Relaxed structures: I4/mcm Mo5Si3(100) on Pn-3m SiC2N4(100)

2 cells of Mo5Si3(100) on 2 of SiC2N4(100), with [010] along [011]; the film is strained by −2.5% and −4.0% in the plane and +2.4% along its normal. The learned potential PET-MAD placed the film on the substrate, for up to three pairs of terminations. DFT then relaxed up to 6 Å on each side of the interface, with the rest of the substrate held and the rest of the film rigid, and the same atoms of each slab alone.

The strained slab of I4/mcm Mo5Si3(100) alone (60 Mo and 36 Si atoms), relaxed in r2SCAN+rVV10:
96
Lattice="6.6394 6.6394 0 -6.6394 6.6394 0 0 0 26.88" pbc="T T F"
Si 0.666 0.89 6.584
Si -2.653 4.21 6.584
Si 3.578 7.124 6.583
Si 0.258 10.444 6.583
Mo 2.348 2.575 7.301
Mo 1.895 5.441 7.301
Mo -0.971 5.895 7.301
Mo -1.425 8.76 7.301
Mo -1.491 2.053 7.747
Mo -4.811 5.373 7.747
Mo 5.736 5.961 7.748
Mo 2.416 9.281 7.748
Si 0.215 3.761 8.193
Si 4.029 4.255 8.192
Si -3.105 7.08 8.193
Si 0.709 7.575 8.192
Mo 1.121 1.347 9.095
Mo -2.199 4.667 9.095
Mo 3.123 6.669 9.093
Mo -0.197 9.989 9.093
Mo 2.122 4.008 9.925
Mo 0.462 5.668 9.925
Mo -1.198 7.328 9.925
Si 5.442 7.328 9.892
Mo -2.858 8.987 9.925
Si 3.782 8.988 9.892
Si 2.123 10.647 9.892
Si 0.463 12.307 9.892
Mo -0.542 3.004 10.661
Mo 4.787 5.011 10.66
Mo -3.862 6.324 10.661
Mo 1.467 8.331 10.66
Si 1.82 2.046 11.548
Si -1.499 5.366 11.548
Si 2.423 5.969 11.547
Si -0.897 9.289 11.547
Mo 0.128 0.356 12.11
Mo -3.192 3.676 12.11
Mo 4.115 7.657 12.105
Mo 0.795 10.977 12.105
Mo 3.45 3.678 12.613
Mo 0.795 4.34 12.616
Mo 0.131 6.998 12.613
Mo -2.525 7.659 12.616
Si -0.906 2.657 13.181
Si 5.153 5.356 13.182
Si -4.226 5.976 13.181
Si 1.833 8.676 13.182
Mo 1.459 1.689 14.052
Mo -1.86 5.009 14.052
Mo 2.785 6.327 14.054
Mo -0.535 9.647 14.054
Si 2.122 4.009 14.829
Si 0.463 5.669 14.827
Si -1.198 7.328 14.829
Mo 5.442 7.325 14.825
Si -2.857 8.989 14.827
Mo 3.783 8.986 14.834
Mo 2.123 10.645 14.825
Mo 0.464 12.305 14.834
Mo -0.209 3.34 15.562
Mo 4.452 4.677 15.561
Mo -3.528 6.659 15.562
Mo 1.132 7.997 15.561
Si 0.747 0.977 16.5
Si -2.572 4.297 16.5
Si 3.495 7.038 16.501
Si 0.175 10.357 16.501
Mo 2.438 2.667 16.994
Mo 1.802 5.35 16.996
Mo -0.881 5.987 16.994
Mo -1.518 8.67 16.996
Mo -1.566 1.983 17.626
Mo -4.885 5.302 17.626
Mo 5.808 6.036 17.629
Mo 2.488 9.355 17.629
Si 0.163 3.712 17.972
Si 4.079 4.307 17.971
Si -3.157 7.032 17.972
Si 0.759 7.627 17.971
Mo 1.122 1.351 19.024
Mo -2.197 4.671 19.024
Mo 3.116 6.665 19.028
Mo -0.203 9.984 19.028
Mo 2.121 4.008 19.578
Mo 0.461 5.67 19.573
Mo -1.199 7.327 19.578
Mo -2.858 8.989 19.573
Si 5.442 7.328 19.984
Si 3.779 8.987 19.986
Si 2.122 10.648 19.984
Si 0.459 12.306 19.986
Mo -0.47 3.081 20.239
Mo 4.707 4.935 20.241
Mo -3.79 6.401 20.239
Mo 1.388 8.255 20.241
